Relaxed structures: CuMn2S4

In CuMn2S4, one Mn atom in 8 was replaced by Co, Zn or Ge. All runs used one cell of 28 atoms, in which the atoms and the lattice relaxed.

CuMn2S4 (I41/amd), spin-polarized, relaxed in r2SCAN:
{"group": "I4_1/amd", "origin": 2, "cell": {"a": 6.996, "c": 9.897}, "sites": [["Cu", "4b", 0, 0.25, 0.375], ["Mn", "8c", 0, 0, 0], ["S", "16h", 0, 0.0137, 0.7569]]}

CuMn2S4 (I41/amd), spin-polarized, relaxed in PBEsol:
{"group": "I4_1/amd", "origin": 2, "cell": {"a": 6.745, "c": 9.541}, "sites": [["Cu", "4b", 0, 0.25, 0.375], ["Mn", "8c", 0, 0, 0], ["S", "16h", 0, 0.0175, 0.7588]]}

CuMn2S4 (I41/amd), spin-polarized, relaxed in HSE06:
{"group": "I4_1/amd", "origin": 2, "cell": {"a": 7.052, "c": 9.984}, "sites": [["Cu", "4b", 0, 0.25, 0.375], ["Mn", "8c", 0, 0, 0], ["S", "16h", 0, 0.0146, 0.7574]]}

Co substituting for Mn in CuMn2S4 (I41/amd), 1 in 8, spin-polarized, relaxed in r2SCAN:
{"group": "P2/m", "cell": {"a": 6.944, "b": 6.945, "c": 9.833, "beta": 90.0}, "sites": [["Co", "1a", 0, 0, 0], ["Cu", "2m", 0.2465, 0, 0.6279], ["Cu", "2n", 0.2481, 0.5, 0.8787], ["Mn", "1d", 0.5, 0, 0], ["Mn", "1f", 0, 0.5, 0.5], ["Mn", "1h", 0.5, 0.5, 0.5], ["Mn", "4o", 0.248, 0.2485, 0.2468], ["S", "2m", 0.0123, 0, 0.2329], ["S", "2m", 0.486, 0, 0.2416], ["S", "2n", 0.0138, 0.5, 0.2552], ["S", "2n", 0.4859, 0.5, 0.2543], ["S", "4o", 0.241, 0.2276, 0.0055], ["S", "4o", 0.2489, 0.262, 0.4921]]}

Co substituting for Mn in CuMn2S4 (I41/amd), 1 in 8, spin-polarized, relaxed in PBEsol:
{"group": "P2/m", "cell": {"a": 6.761, "b": 6.7, "c": 9.523, "beta": 90.75}, "sites": [["Co", "1c", 0, 0, 0.5], ["Cu", "2m", 0.2441, 0, 0.8706], ["Cu", "2n", 0.2425, 0.5, 0.6216], ["Mn", "1b", 0, 0.5, 0], ["Mn", "1e", 0.5, 0.5, 0], ["Mn", "1g", 0.5, 0, 0.5], ["Mn", "4o", 0.2543, 0.2507, 0.2489], ["S", "2m", 0.0229, 0, 0.2652], ["S", "2m", 0.4869, 0, 0.2585], ["S", "2n", 0.0204, 0.5, 0.2415], ["S", "2n", 0.4879, 0.5, 0.2424], ["S", "4o", 0.2443, 0.227, 0.4899], ["S", "4o", 0.2495, 0.2665, 0.0076]]}

Co substituting for Mn in CuMn2S4 (I41/amd), 1 in 8, spin-polarized, relaxed in HSE06 (doubtful: the cells may differ in a second way, such as a distortion that only some of them made, so their differences needn't come from the stated change):
{"group": "P2/m", "cell": {"a": 6.915, "b": 6.946, "c": 10.113, "beta": 90.24}, "sites": [["Co", "1a", 0, 0, 0], ["Cu", "2m", 0.2457, 0, 0.6265], ["Cu", "2n", 0.2496, 0.5, 0.8844], ["Mn", "1d", 0.5, 0, 0], ["Mn", "1f", 0, 0.5, 0.5], ["Mn", "1h", 0.5, 0.5, 0.5], ["Mn", "4o", 0.2479, 0.2502, 0.2442], ["S", "2m", 0.0123, 0, 0.2276], ["S", "2m", 0.4867, 0, 0.2373], ["S", "2n", 0.0134, 0.5, 0.2499], ["S", "2n", 0.4812, 0.5, 0.2453], ["S", "4o", 0.2401, 0.2241, 0.0075], ["S", "4o", 0.2501, 0.2631, 0.487]]}

Zn substituting for Mn in CuMn2S4 (I41/amd), 1 in 8, spin-polarized, relaxed in r2SCAN:
{"group": "P2/m", "cell": {"a": 6.994, "b": 7.002, "c": 9.834, "beta": 90.05}, "sites": [["Cu", "2m", 0.2484, 0, 0.6224], ["Cu", "2n", 0.2541, 0.5, 0.8768], ["Mn", "1d", 0.5, 0, 0], ["Mn", "1f", 0, 0.5, 0.5], ["Mn", "1h", 0.5, 0.5, 0.5], ["Mn", "4o", 0.251, 0.2491, 0.2488], ["S", "2m", 0.0213, 0, 0.2523], ["S", "2m", 0.4886, 0, 0.2431], ["S", "2n", 0.0135, 0.5, 0.2544], ["S", "2n", 0.4853, 0.5, 0.2596], ["S", "4o", 0.254, 0.2663, 0.4923], ["S", "4o", 0.2587, 0.2375, 0.0096], ["Zn", "1a", 0, 0, 0]]}

Zn substituting for Mn in CuMn2S4 (I41/amd), 1 in 8, spin-polarized, relaxed in PBEsol:
{"group": "P2/m", "cell": {"a": 6.821, "b": 6.753, "c": 9.615, "beta": 91.06}, "sites": [["Cu", "2m", 0.249, 0, 0.876], ["Cu", "2n", 0.2459, 0.5, 0.6246], ["Mn", "1b", 0, 0.5, 0], ["Mn", "1e", 0.5, 0.5, 0], ["Mn", "1g", 0.5, 0, 0.5], ["Mn", "4o", 0.255, 0.251, 0.2473], ["S", "2m", 0.0282, 0, 0.2459], ["S", "2m", 0.4877, 0, 0.2579], ["S", "2n", 0.0201, 0.5, 0.2411], ["S", "2n", 0.4872, 0.5, 0.2391], ["S", "4o", 0.2513, 0.2693, 0.0076], ["S", "4o", 0.2609, 0.239, 0.4862], ["Zn", "1c", 0, 0, 0.5]]}

Zn substituting for Mn in CuMn2S4 (I41/amd), 1 in 8, spin-polarized, relaxed in HSE06:
{"group": "P2/m", "cell": {"a": 7.051, "b": 7.086, "c": 9.879, "beta": 90.23}, "sites": [["Cu", "2m", 0.2483, 0, 0.6214], ["Cu", "2n", 0.2563, 0.5, 0.8785], ["Mn", "1d", 0.5, 0, 0], ["Mn", "1f", 0, 0.5, 0.5], ["Mn", "1h", 0.5, 0.5, 0.5], ["Mn", "4o", 0.2508, 0.249, 0.2487], ["S", "2m", 0.0224, 0, 0.2521], ["S", "2m", 0.4874, 0, 0.2417], ["S", "2n", 0.0136, 0.5, 0.254], ["S", "2n", 0.4829, 0.5, 0.2599], ["S", "4o", 0.2569, 0.2674, 0.4909], ["S", "4o", 0.2591, 0.2351, 0.01], ["Zn", "1a", 0, 0, 0]]}

Ge substituting for Mn in CuMn2S4 (I41/amd), 1 in 8, spin-polarized, relaxed in r2SCAN:
{"group": "P2/m", "cell": {"a": 7.025, "b": 6.998, "c": 9.894, "beta": 90.27}, "sites": [["Cu", "2m", 0.2516, 0, 0.8747], ["Cu", "2n", 0.2454, 0.5, 0.6282], ["Ge", "1c", 0, 0, 0.5], ["Mn", "1b", 0, 0.5, 0], ["Mn", "1e", 0.5, 0.5, 0], ["Mn", "1g", 0.5, 0, 0.5], ["Mn", "4o", 0.2525, 0.2497, 0.249], ["S", "2m", 0.0161, 0, 0.2542], ["S", "2m", 0.488, 0, 0.2565], ["S", "2n", 0.0167, 0.5, 0.2426], ["S", "2n", 0.4893, 0.5, 0.2406], ["S", "4o", 0.2514, 0.2641, 0.006], ["S", "4o", 0.2533, 0.237, 0.4933]]}

Ge substituting for Mn in CuMn2S4 (I41/amd), 1 in 8, spin-polarized, relaxed in PBEsol:
{"group": "P2/m", "cell": {"a": 6.836, "b": 6.727, "c": 9.581, "beta": 91.12}, "sites": [["Cu", "2m", 0.2489, 0, 0.8736], ["Cu", "2n", 0.2408, 0.5, 0.6279], ["Ge", "1c", 0, 0, 0.5], ["Mn", "1b", 0, 0.5, 0], ["Mn", "1e", 0.5, 0.5, 0], ["Mn", "1g", 0.5, 0, 0.5], ["Mn", "4o", 0.258, 0.2519, 0.2469], ["S", "2m", 0.0291, 0, 0.249], ["S", "2m", 0.4881, 0, 0.2581], ["S", "2n", 0.0236, 0.5, 0.2404], ["S", "2n", 0.4888, 0.5, 0.2394], ["S", "4o", 0.2512, 0.2687, 0.0074], ["S", "4o", 0.261, 0.2381, 0.4876]]}

Ge substituting for Mn in CuMn2S4 (I41/amd), 1 in 8, spin-polarized, relaxed in HSE06 (doubtful: the cells may differ in a second way, such as a distortion that only some of them made, so their differences needn't come from the stated change):
{"group": "P2/m", "cell": {"a": 7.085, "b": 7.086, "c": 9.923, "beta": 90.01}, "sites": [["Cu", "2m", 0.2508, 0, 0.6233], ["Cu", "2n", 0.245, 0.5, 0.8728], ["Ge", "1a", 0, 0, 0], ["Mn", "1d", 0.5, 0, 0], ["Mn", "1f", 0, 0.5, 0.5], ["Mn", "1h", 0.5, 0.5, 0.5], ["Mn", "4o", 0.2504, 0.2492, 0.2521], ["S", "2m", 0.0096, 0, 0.24], ["S", "2m", 0.48, 0, 0.2527], ["S", "2n", 0.0192, 0.5, 0.2591], ["S", "2n", 0.4904, 0.5, 0.261], ["S", "4o", 0.2432, 0.2657, 0.4925], ["S", "4o", 0.2461, 0.2344, 0.0079]]}
